Relaxed structures from a DFT study of these cases:
- a full inhibitor layer of benzaldehyde (bound by benzaldehyde → C7H5O* + ½ H2) on bare W(110)
- an inhibitor layer of benzaldehyde (bound by benzaldehyde → C7H5O* + ½ H2) on bare W(110)

They can include metastable forms and reference structures, such as a clean host or a free molecule. Learned potentials proposed many of the starting structures, and made any amorphous part.

A slab (C14H10O2W84), relaxed in r2SCAN+rVV10 with the first 42 atoms held:
110
Lattice="12.9382 0 0 -5.9863 11.47 0 0 0 27.5" pbc="T T F"
W 3.862 0.273 6
W 11.586 0.819 6
W 6.373 1.365 6
W 1.159 1.912 6
W 8.883 2.458 6
W 3.669 3.004 6
W -1.545 3.55 6
W 6.179 4.096 6
W 0.965 4.643 6
W 8.69 5.189 6
W 3.476 5.735 6
W -1.738 6.281 6
W 5.986 6.827 6
W 0.772 7.374 6
W 8.497 7.92 6
W 3.283 8.466 6
W -1.931 9.012 6
W 5.793 9.558 6
W 0.579 10.104 6
W -4.635 10.651 6
W 3.09 11.197 6
W 0 0 8.235
W 7.724 0.546 8.235
W 2.51 1.092 8.235
W 10.235 1.639 8.235
W 5.021 2.185 8.235
W -0.193 2.731 8.235
W 7.531 3.277 8.235
W 2.317 3.823 8.235
W 10.042 4.37 8.235
W 4.828 4.916 8.235
W -0.386 5.462 8.235
W 7.338 6.008 8.235
W 2.124 6.554 8.235
W -3.09 7.101 8.235
W 4.635 7.647 8.235
W -0.579 8.193 8.235
W 7.145 8.739 8.235
W 1.931 9.285 8.235
W -3.283 9.832 8.235
W 4.441 10.378 8.235
W -0.772 10.924 8.235
W 11.581 0.809 10.447
W 5.814 9.554 10.447
W -4.64 10.67 10.448
W 3.855 0.258 10.471
W 6.371 1.399 10.459
W 1.14 1.917 10.473
W 8.879 2.46 10.489
W 3.652 3.005 10.475
W -1.554 3.539 10.477
W 6.172 4.104 10.454
W 0.971 4.649 10.471
W 8.676 5.172 10.491
W 3.484 5.747 10.471
W -1.724 6.281 10.504
W 5.987 6.831 10.463
W 0.799 7.382 10.457
W 8.516 7.923 10.467
W 3.292 8.486 10.494
W -1.907 8.985 10.469
W 0.584 10.103 10.506
W 3.091 11.204 10.497
W 10.264 1.62 12.632
W 4.996 2.232 12.583
W -0.171 2.74 12.602
W 2.328 3.861 12.628
W 4.835 4.933 12.616
W -0.362 5.467 12.605
W 7.345 6.044 12.611
W 2.12 6.597 12.63
W 4.628 7.659 12.642
W 7.134 8.681 12.613
W -3.276 9.84 12.608
W -0.813 11.016 12.6
W 7.62 0.623 12.712
W -3.134 7.062 12.7
W 1.912 9.282 12.702
W 4.535 10.376 12.696
W -5.935 11.464 12.694
W 2.518 1.158 12.785
W 7.52 3.294 12.811
W 10.065 4.375 12.788
W -0.537 8.23 12.824
O 2.251 10.774 14.223
C 3.521 11.462 14.235
C -2.588 8.368 14.308
C -4.753 9.67 14.519
O -1.247 8.364 14.653
H 7.644 8.717 14.742
C -3.31 9.581 14.749
C -2.615 10.859 14.678
C 9.348 1.333 14.783
C 7.959 1.858 14.774
C -5.507 10.894 14.845
C 2.673 0.663 14.932
C 10.437 2.253 14.884
H -1.545 10.847 14.939
C 1.23 0.638 14.955
C 7.714 3.266 15.028
C 10.177 3.694 15.022
C 8.836 4.154 15.061
H 7.196 1.193 15.173
H 11.395 1.875 15.222
H 0.745 1.506 15.387
H 8.659 5.176 15.373
H 6.52 10.789 15.423
H 3.172 1.425 15.52
H 6.802 3.566 15.526
H -2.003 4.314 15.482
